Relaxed point defects in LuBr3Sb (P-3)

Each is one defect in a periodic cell, named by the atoms that it adds and removes. Nearby atoms may have rearranged, and its site needn't be the most stable one. Unless it was free, the lattice is the bulk crystal's, which may come from another functional.

Sb in place of one Br atom (Br53Lu18Sb19, charge -2), relaxed in r2SCAN+rVV10:
90
Lattice="10.4248 6.0188 0 0 12.0375 0 0 0 24.1781" pbc="T T T"
Lu 0.004 4.012 0.029
Lu 6.948 4.014 0.022
Lu 0.002 8.025 0.036
Lu 6.951 8.025 0.047
Lu 3.475 10.032 0.034
Lu 3.475 2.006 0.053
Br 2.251 3.913 1.584
Br 5.908 6.01 1.575
Br 2.264 8.122 1.572
Br 9.219 8.127 1.575
Br 5.725 9.927 1.586
Br 2.437 12.031 1.586
Br 9.391 12.033 1.577
Br 5.739 14.158 1.582
Br 9.206 15.958 1.562
Br 8.198 6.129 4.701
Br 0.978 10.032 4.684
Br 7.995 10.039 4.71
Br 8.194 13.925 4.709
Br 1.263 1.883 4.781
Br 4.494 4.011 4.833
Br 1.265 6.131 4.773
Br 4.689 7.845 4.765
Br 4.688 12.209 4.777
Lu 0.031 8.003 6.315
Lu 6.924 8.013 6.266
Lu 0.025 12.049 6.318
Lu 6.92 12.051 6.282
Lu 3.441 2.118 6.568
Lu 3.434 5.897 6.566
Br 9.207 7.933 7.83
Br 2.278 8.101 7.835
Br 5.93 10.025 7.849
Br 2.27 11.964 7.843
Br 9.212 12.12 7.83
Br 9.327 16.041 7.814
Br 5.845 6.167 7.916
Br 5.851 13.906 7.937
Sb 2.413 4.006 8.46
Sb 4.657 4.065 10.927
Sb 1.15 2.02 11.062
Sb 1.114 6.075 11.081
Sb 1.127 10.043 11.248
Sb 4.616 11.989 11.233
Sb 8.14 5.979 11.252
Sb 4.645 8.064 11.261
Sb 8.095 9.994 11.286
Sb 8.091 13.991 11.268
Sb 2.374 4.04 12.636
Sb 5.796 6.008 12.848
Sb 5.683 14.104 12.788
Sb 2.298 8.02 12.862
Sb 9.317 7.975 12.888
Sb 9.305 11.992 12.896
Sb 2.27 12.083 12.856
Sb 9.251 15.995 12.913
Sb 5.785 10.045 12.952
Br 1.059 2.015 16.311
Br 4.69 4.11 16.303
Br 1.223 5.912 16.293
Br 8.164 5.926 16.307
Br 4.519 8.028 16.305
Br 1.217 10.13 16.3
Br 8.171 10.126 16.306
Br 4.679 11.958 16.309
Br 7.98 14.048 16.289
Lu 0.004 0.003 17.84
Lu 0.004 4.017 17.849
Lu 6.949 4.015 17.845
Lu 3.477 6.018 17.841
Lu 3.477 10.035 17.843
Lu 6.949 12.038 17.835
Br 2.248 4.143 19.444
Br 5.72 5.901 19.437
Br 2.46 8.024 19.432
Br 9.411 8.025 19.436
Br 5.726 10.155 19.433
Br 2.243 11.915 19.441
Br 9.195 11.926 19.43
Br 5.942 14.041 19.438
Br 9.2 16.174 19.432
Br 1.236 2.123 22.628
Br 4.694 3.885 22.625
Br 1.02 6.023 22.621
Br 7.968 6.029 22.621
Br 4.711 8.147 22.627
Br 1.226 9.909 22.624
Br 8.174 9.909 22.628
Br 4.497 12.045 22.631
Br 8.183 14.16 22.621

Sb in place of one Br atom (Br53Lu18Sb19, charge -1, atomic moments summing to 0.4 μB), relaxed in r2SCAN+rVV10:
90
Lattice="10.4248 6.0188 0 0 12.0375 0 0 0 24.1781" pbc="T T T"
Lu 0.005 4.012 0.025
Lu 6.95 4.015 0.022
Lu 0.003 8.026 0.033
Lu 6.951 8.024 0.038
Lu 3.475 10.031 0.038
Lu 3.476 2.007 0.052
Br 2.249 3.909 1.598
Br 5.916 6.012 1.586
Br 2.261 8.123 1.587
Br 9.219 8.126 1.578
Br 5.727 9.92 1.595
Br 2.446 12.033 1.604
Br 9.4 12.032 1.587
Br 5.739 14.162 1.593
Br 9.207 15.955 1.574
Br 8.238 6.122 4.718
Br 1.032 10.025 4.713
Br 8.037 10.03 4.721
Br 8.236 13.917 4.729
Br 1.295 6.063 4.841
Br 4.73 7.856 4.795
Br 4.745 12.178 4.806
Br 1.299 1.939 4.865
Br 4.539 4.001 4.865
Lu 0.063 8.004 6.323
Lu 6.989 8.013 6.277
Lu 0.054 12.032 6.327
Lu 6.998 12.033 6.304
Lu 3.529 2.043 6.537
Lu 3.503 5.942 6.533
Br 9.365 16.031 7.834
Br 5.882 6.163 7.934
Br 9.257 7.931 7.859
Br 2.305 8.077 7.862
Br 5.983 10.017 7.864
Br 2.298 11.964 7.867
Br 9.277 12.1 7.859
Br 5.908 13.904 7.948
Sb 2.53 3.978 8.519
Sb 4.493 4.107 10.903
Sb 4.549 8.139 11.139
Sb 4.559 12.037 11.109
Sb 1.03 2.023 11.17
Sb 8.134 5.957 11.198
Sb 1.017 6.08 11.211
Sb 8.113 13.968 11.23
Sb 1.082 10.042 11.261
Sb 8.083 9.973 11.303
Sb 5.642 14.148 12.648
Sb 2.303 4.029 12.73
Sb 5.718 6.071 12.693
Sb 2.282 12.078 12.831
Sb 2.289 8.028 12.87
Sb 5.696 10.097 12.854
Sb 9.192 15.99 12.914
Sb 9.192 7.932 12.953
Sb 9.193 11.991 12.976
Br 1.045 2.017 16.289
Br 4.697 4.131 16.259
Br 1.214 5.915 16.279
Br 8.16 5.927 16.293
Br 4.52 8.036 16.285
Br 1.219 10.141 16.273
Br 8.151 10.107 16.305
Br 4.683 11.955 16.294
Br 7.955 14.045 16.261
Lu 0.001 0.002 17.834
Lu 6.942 4.016 17.834
Lu 3.478 6.02 17.826
Lu 3.472 10.037 17.838
Lu 10.421 10.036 17.846
Lu 6.948 12.038 17.837
Br 2.252 4.137 19.415
Br 5.718 5.903 19.419
Br 2.45 8.022 19.409
Br 9.411 8.022 19.426
Br 5.718 10.16 19.425
Br 2.241 11.92 19.425
Br 9.2 11.938 19.414
Br 5.929 14.045 19.418
Br 9.199 16.162 19.405
Br 1.237 2.119 22.631
Br 4.694 3.888 22.63
Br 1.024 6.024 22.623
Br 7.969 6.026 22.618
Br 4.706 8.147 22.629
Br 1.228 9.913 22.628
Br 8.174 9.913 22.629
Br 4.499 12.044 22.64
Br 8.181 14.157 22.625

Br in place of one Lu atom (Br55Lu17Sb18, charge -2), loosely relaxed in r2SCAN+rVV10:
90
Lattice="10.4248 6.0188 0 0 12.0375 0 0 0 24.1781" pbc="T T T"
Lu 6.933 8.003 -0.002
Br 2.243 3.883 1.522
Br 2.238 8.146 1.534
Br 2.45 12.035 1.517
Br 9.42 12.024 1.547
Br 5.7 14.143 1.538
Br 5.923 5.983 1.574
Br 9.205 8.145 1.554
Br 5.686 9.895 1.571
Br 9.186 15.904 1.552
Br 1.227 1.868 4.755
Br 4.485 4.014 4.759
Br 1.233 6.136 4.755
Br 8.175 6.127 4.767
Br 4.697 7.899 4.773
Br 1.02 10.032 4.769
Br 7.958 10.028 4.758
Br 4.699 12.143 4.762
Br 8.178 13.912 4.757
Lu 0 8.017 6.341
Lu 6.951 8.019 6.348
Lu 6.947 12.034 6.346
Lu 3.474 14.038 6.337
Lu 3.469 6.012 6.355
Lu 10.42 6.016 6.354
Br 2.417 3.997 7.886
Br 5.732 6.112 7.896
Br 2.244 7.906 7.91
Br 9.21 7.929 7.897
Br 5.915 10.026 7.901
Br 2.254 12.143 7.9
Br 9.214 12.118 7.883
Br 5.737 13.953 7.884
Br 9.382 16.038 7.896
Sb 4.571 4.041 11.318
Sb 8.092 6.021 11.313
Sb 4.594 8.054 11.298
Sb 1.204 10.008 11.312
Sb 4.619 12.058 11.256
Sb 8.134 14.017 11.275
Sb 1.105 2 11.42
Sb 1.165 5.967 11.419
Sb 8.122 10.015 11.413
Sb 5.793 14.053 12.907
Sb 9.278 16.03 12.923
Sb 5.763 6.043 12.95
Sb 2.322 8.012 13.02
Sb 5.727 10.066 12.968
Sb 2.358 12.006 12.986
Sb 9.243 12.065 13.044
Sb 2.326 3.962 13.09
Sb 9.211 7.974 13.077
Br 7.986 10.196 15.96
Br 1.349 6.004 16.133
Br 7.944 14.073 16.133
Br 1.046 1.965 16.173
Br 4.728 4.1 16.205
Br 8.206 5.839 16.172
Br 4.647 8.035 16.321
Br 1.271 10.02 16.254
Br 4.727 12.024 16.35
Lu 0.107 0.061 17.635
Lu 7.18 11.922 17.738
Lu 3.36 5.917 17.807
Lu 3.557 10.024 17.795
Lu 6.941 16.029 17.8
Br 9.457 12.701 19.202
Br 5.82 5.951 19.295
Br 9.428 10.158 19.259
Br 5.97 13.996 19.325
Br 9.27 16.126 19.301
Br 2.573 8.055 19.43
Br 5.767 10.208 19.422
Br 2.252 11.903 19.364
Br 2.552 4.15 19.537
Br 9.189 7.603 19.52
Br 1.201 2.104 22.562
Br 4.709 3.901 22.574
Br 1.004 6.015 22.556
Br 7.981 6.009 22.63
Br 4.698 8.101 22.602
Br 1.207 9.916 22.574
Br 4.511 12.027 22.566
Br 8.16 14.138 22.58
Br 8.106 9.94 22.659
Lu 3.468 2.007 24.087
Lu 3.469 10.024 24.108
Lu 10.421 10.025 24.105
Lu 10.416 14.032 24.116
Lu 6.939 16.026 24.132

Br in place of one Lu atom (Br55Lu17Sb18, charge -4), loosely relaxed in r2SCAN+rVV10:
90
Lattice="10.4248 6.0188 0 0 12.0375 0 0 0 24.1781" pbc="T T T"
Lu 0.04 8.057 0.057
Lu 6.995 7.903 0.408
Br 5.142 5.751 0.686
Br 9.709 7.979 1.21
Br 2.337 3.887 1.406
Br 2.48 12.052 1.446
Br 5.749 14.083 1.418
Br 5.775 10.182 1.455
Br 9.534 11.985 1.542
Br 2.311 8.187 1.551
Br 9.087 15.894 1.556
Br 7.056 7.188 2.883
Br 1.411 1.932 4.748
Br 1.149 9.813 4.872
Br 4.801 12.069 4.927
Br 8.235 13.788 4.947
Br 4.657 3.961 5.083
Br 1.262 6.004 5.076
Br 8.06 9.916 5.106
Br 4.728 7.949 5.286
Br 8.4 5.831 5.641
Lu 0.059 8.154 6.54
Lu 3.337 13.854 6.477
Lu 3.525 5.924 6.581
Lu 6.994 11.95 6.592
Lu 7.199 7.819 6.73
Br 5.783 13.924 8.042
Br 2.469 3.91 8.129
Br 5.875 10.008 8.145
Br 9.277 12.037 8.079
Br 2.278 7.788 8.198
Br 2.372 12.125 8.216
Br 5.689 6.052 8.309
Br 9.465 15.764 8.392
Br 9.114 8.14 8.538
Sb 1.161 2.06 11.217
Sb 8.079 6.045 11.222
Sb 1.206 10.058 11.172
Sb 8.097 14.062 11.233
Sb 4.63 4.013 11.348
Sb 1.137 6.003 11.334
Sb 4.619 8.03 11.349
Sb 8.059 10.095 11.297
Sb 4.665 12.042 11.262
Sb 9.309 16.07 12.842
Sb 9.262 8.043 12.876
Sb 2.255 8.067 12.942
Sb 2.313 12.078 12.873
Sb 2.303 3.998 12.991
Sb 5.82 6.017 12.979
Sb 5.76 10.052 12.994
Sb 9.228 12.095 12.971
Sb 5.814 14.024 12.963
Br 8.215 10.149 16.249
Br 1.077 2.043 16.271
Br 4.71 4.147 16.281
Br 8.192 5.947 16.256
Br 1.23 5.982 16.283
Br 4.532 8.078 16.258
Br 1.231 10.175 16.274
Br 4.7 11.988 16.257
Br 8.063 14.094 16.257
Lu 0.014 0.048 17.818
Lu 0.038 4.048 17.818
Lu 6.981 4.042 17.81
Lu 3.506 6.075 17.814
Lu 3.496 10.084 17.816
Lu 6.99 12.065 17.762
Br 5.774 10.178 19.341
Br 5.964 14.041 19.325
Br 2.29 4.184 19.373
Br 5.763 5.948 19.373
Br 2.496 8.075 19.399
Br 9.4 8.069 19.379
Br 9.209 11.936 19.379
Br 2.26 11.966 19.383
Br 9.216 16.221 19.399
Br 4.85 3.543 22.221
Br 1.359 2.23 22.329
Br 4.455 11.996 22.431
Br 1.126 6.143 22.535
Br 4.878 8.294 22.536
Br 8.284 14.1 22.533
Br 1.223 9.936 22.598
Br 8.042 6.044 22.666
Br 8.172 9.866 22.681
Lu 0.09 4.038 24.016
Lu 6.919 16.008 24.032
Lu 3.559 10.026 24.13
Lu 3.499 14.014 24.053

Br in place of one Lu atom (Br55Lu17Sb18, charge -3, atomic moments summing to 0.8 μB), relaxed in r2SCAN+rVV10:
90
Lattice="10.4248 6.0188 0 0 12.0375 0 0 0 24.1781" pbc="T T T"
Br 2.218 3.874 1.499
Br 2.216 8.144 1.505
Br 9.193 8.148 1.529
Br 5.673 9.875 1.543
Br 2.449 12.02 1.502
Br 9.416 12.01 1.512
Br 5.675 14.141 1.541
Br 9.174 15.878 1.533
Br 5.925 5.983 1.569
Br 1.227 1.861 4.758
Br 4.477 4.01 4.762
Br 1.232 6.137 4.758
Br 8.176 6.127 4.772
Br 4.697 7.892 4.778
Br 1.01 10.029 4.769
Br 7.948 10.026 4.761
Br 4.698 12.139 4.77
Br 8.176 13.903 4.761
Lu 3.472 14.035 6.346
Lu 10.423 14.034 6.349
Lu 3.466 6.009 6.363
Lu 6.95 8.016 6.357
Lu 6.945 12.031 6.358
Lu 10.419 18.051 6.363
Br 2.416 3.994 7.893
Br 5.729 6.11 7.902
Br 2.242 7.903 7.914
Br 9.207 7.924 7.904
Br 5.918 10.021 7.91
Br 2.251 12.143 7.908
Br 9.212 12.118 7.89
Br 5.729 13.942 7.896
Br 9.384 16.036 7.903
Sb 4.579 4.035 11.334
Sb 8.106 6.024 11.342
Sb 4.607 8.058 11.324
Sb 1.211 10.026 11.343
Sb 4.625 12.054 11.309
Sb 8.141 14.024 11.308
Sb 1.173 5.975 11.437
Sb 1.112 1.991 11.467
Sb 8.131 10.023 11.46
Sb 5.799 14.061 12.944
Sb 5.769 6.037 12.969
Sb 2.328 8.02 13.042
Sb 5.743 10.058 13.027
Sb 2.364 12.005 13.046
Sb 9.289 16.033 12.96
Sb 2.334 3.971 13.115
Sb 9.215 7.976 13.127
Sb 9.259 12.074 13.086
Br 8.005 10.241 15.835
Br 1.034 1.937 16.128
Br 1.373 6.009 16.071
Br 7.921 14.06 16.091
Br 4.704 4.088 16.193
Br 8.19 5.85 16.168
Br 4.652 8.019 16.301
Br 1.255 10.029 16.301
Br 4.819 11.99 16.344
Lu 0.061 0.106 17.715
Lu 3.351 5.918 17.808
Lu 3.594 10.06 17.766
Lu 6.946 15.99 17.775
Lu 7.415 11.866 17.864
Br 9.539 13.112 19.134
Br 9.245 10.309 19.199
Br 5.802 5.925 19.27
Br 5.961 13.961 19.294
Br 9.209 16.167 19.299
Br 2.629 8.067 19.421
Br 5.745 10.2 19.441
Br 2.293 11.906 19.353
Br 2.476 4.156 19.516
Br 9.311 7.398 19.706
Br 1.206 2.089 22.538
Br 0.986 6.008 22.508
Br 1.193 9.917 22.545
Br 4.692 3.895 22.555
Br 7.963 5.979 22.62
Br 4.68 8.08 22.583
Br 8.104 9.908 22.603
Br 4.515 12.023 22.558
Br 8.131 14.133 22.558
Lu 10.407 10.014 24.041
Lu 3.454 2.001 24.061
Lu 6.931 7.991 24.125
Lu 3.458 10.013 24.066
Lu 10.399 14.017 24.059
Lu 6.918 16.013 24.114

Br in place of one Sb atom (Br55Lu18Sb17, charge -2), loosely relaxed in r2SCAN+rVV10:
90
Lattice="10.4248 6.0188 0 0 12.0375 0 0 0 24.1781" pbc="T T T"
Lu 0.014 8.026 0.005
Lu 6.962 8.026 0.008
Lu 3.487 14.045 0.002
Br 2.26 3.915 1.546
Br 5.905 6.002 1.548
Br 2.429 12.025 1.546
Br 9.386 12.021 1.549
Br 9.208 15.95 1.548
Br 2.264 8.123 1.577
Br 9.222 8.118 1.564
Br 5.735 9.932 1.553
Br 5.74 14.143 1.569
Br 8.179 6.106 4.638
Br 1.228 1.889 4.659
Br 4.499 4.023 4.675
Br 1.249 6.105 4.717
Br 4.71 7.88 4.695
Br 1.025 10.003 4.676
Br 8.008 10.015 4.669
Br 4.727 12.13 4.673
Br 8.216 13.888 4.676
Lu 3.49 14.033 6.246
Lu 10.418 18.044 6.237
Lu 3.494 6.005 6.317
Lu 0.019 8.003 6.299
Lu 6.984 7.996 6.252
Lu 6.976 12.012 6.275
Br 2.248 12.121 7.738
Br 2.469 3.977 7.838
Br 5.779 6.089 7.807
Br 2.289 7.942 7.823
Br 9.228 7.897 7.81
Br 5.975 9.984 7.779
Br 9.22 12.126 7.84
Br 5.756 13.945 7.768
Br 9.377 16.041 7.799
Br 4.345 11.697 10.357
Sb 4.672 8.108 11.103
Sb 1.173 6.059 11.196
Sb 1.125 2.063 11.339
Sb 1.068 10.182 11.329
Sb 4.713 3.814 11.449
Sb 8.14 5.954 11.368
Sb 7.911 13.895 11.377
Sb 7.917 10.044 11.531
Sb 5.318 10.768 12.621
Sb 2.387 8.1 12.761
Sb 2.289 4.1 12.919
Sb 5.732 6.119 12.874
Sb 9.354 12.018 12.96
Sb 9.194 15.907 12.964
Sb 9.297 7.927 13.058
Sb 1.782 12.138 13.248
Sb 5.786 13.877 13.228
Br 8.19 5.905 16.333
Br 8.205 10.136 16.35
Br 1.151 2.049 16.406
Br 4.735 4.097 16.358
Br 1.245 5.949 16.387
Br 4.573 8.019 16.36
Br 1.254 10.034 16.393
Br 4.726 11.916 16.388
Br 8.087 14.025 16.425
Lu 0.046 12.026 17.821
Lu 0.034 4.024 17.907
Lu 3.525 6.002 17.89
Lu 3.515 10.003 17.921
Lu 6.99 12.027 17.916
Lu 6.994 16.043 17.898
Br 9.432 7.998 19.442
Br 2.288 4.135 19.497
Br 5.767 5.895 19.49
Br 2.515 7.993 19.514
Br 5.768 10.134 19.509
Br 2.269 11.91 19.468
Br 9.223 11.9 19.526
Br 5.958 14.036 19.491
Br 9.242 16.2 19.479
Br 1.222 2.095 22.616
Br 4.69 3.901 22.598
Br 1.055 6.021 22.626
Br 7.998 6.023 22.623
Br 4.695 8.106 22.631
Br 1.219 9.915 22.596
Br 8.168 9.912 22.597
Br 4.521 12.037 22.622
Br 8.175 14.132 22.62
Lu 3.467 10.017 24.172
Lu 10.419 10.019 24.165
Lu 6.943 16.038 24.165

Br in place of one Sb atom (Br55Lu18Sb17, charge -1, atomic moments summing to 0.4 μB), loosely relaxed in r2SCAN+rVV10:
90
Lattice="10.4248 6.0188 0 0 12.0375 0 0 0 24.1781" pbc="T T T"
Lu 0.011 8.016 0.005
Lu 6.961 8.017 0.006
Lu 3.485 14.036 0.005
Br 2.26 3.901 1.558
Br 5.923 6.002 1.558
Br 2.27 8.122 1.564
Br 9.225 8.118 1.554
Br 5.735 9.916 1.564
Br 2.449 12.022 1.56
Br 9.404 12.021 1.561
Br 5.746 14.143 1.56
Br 9.21 15.936 1.559
Br 1.229 1.877 4.685
Br 4.492 4.016 4.68
Br 1.238 6.104 4.72
Br 8.2 6.09 4.658
Br 4.709 7.87 4.692
Br 1.044 10.007 4.701
Br 8.015 10.015 4.677
Br 4.718 12.129 4.683
Br 8.211 13.89 4.68
Lu 6.986 7.987 6.237
Lu 3.488 6 6.308
Lu 0.013 8.005 6.293
Lu 0.007 12.019 6.269
Lu 6.97 12.012 6.271
Lu 3.492 14.032 6.259
Br 2.464 3.98 7.848
Br 5.767 6.095 7.813
Br 2.278 7.923 7.837
Br 9.221 7.9 7.82
Br 5.941 9.972 7.756
Br 2.264 12.129 7.789
Br 9.21 12.134 7.846
Br 5.772 13.97 7.76
Br 9.38 16.034 7.821
Br 4.582 11.77 10.425
Sb 1.14 5.992 11.243
Sb 4.614 8.081 11.23
Sb 1.191 10.095 11.205
Sb 8.041 5.992 11.311
Sb 8.002 10.118 11.284
Sb 1.042 1.969 11.386
Sb 7.885 14.015 11.356
Sb 4.615 3.867 11.453
Sb 5.426 10.566 12.555
Sb 2.285 8.047 12.84
Sb 9.261 12.072 12.911
Sb 9.335 16.051 12.9
Sb 2.213 4.012 12.976
Sb 5.727 6.054 12.957
Sb 9.078 8.065 12.955
Sb 1.878 11.993 13.179
Sb 5.838 14.097 13.259
Br 8.201 5.904 16.349
Br 4.557 8.026 16.348
Br 8.195 10.125 16.35
Br 1.084 2.013 16.362
Br 4.718 4.096 16.377
Br 1.247 5.934 16.374
Br 1.24 10.049 16.417
Br 4.73 11.914 16.368
Br 8.091 14.034 16.415
Lu 0.034 4.011 17.901
Lu 3.518 6.016 17.901
Lu 3.514 10.016 17.923
Lu 0.041 12.024 17.879
Lu 6.991 12.031 17.91
Lu 6.988 16.046 17.905
Br 2.287 4.127 19.481
Br 5.766 5.908 19.485
Br 2.504 8.006 19.508
Br 9.439 8.009 19.469
Br 5.771 10.139 19.498
Br 2.289 11.93 19.476
Br 9.232 11.904 19.503
Br 5.956 14.034 19.486
Br 9.23 16.188 19.499
Br 1.237 2.102 22.611
Br 4.702 3.891 22.61
Br 1.05 6.016 22.616
Br 7.997 6.017 22.616
Br 4.71 8.119 22.618
Br 1.228 9.911 22.612
Br 8.176 9.911 22.612
Br 4.523 12.033 22.619
Br 8.187 14.139 22.613
Lu 0.009 4.003 24.169
Lu 3.484 10.021 24.174
Lu 6.959 16.041 24.169
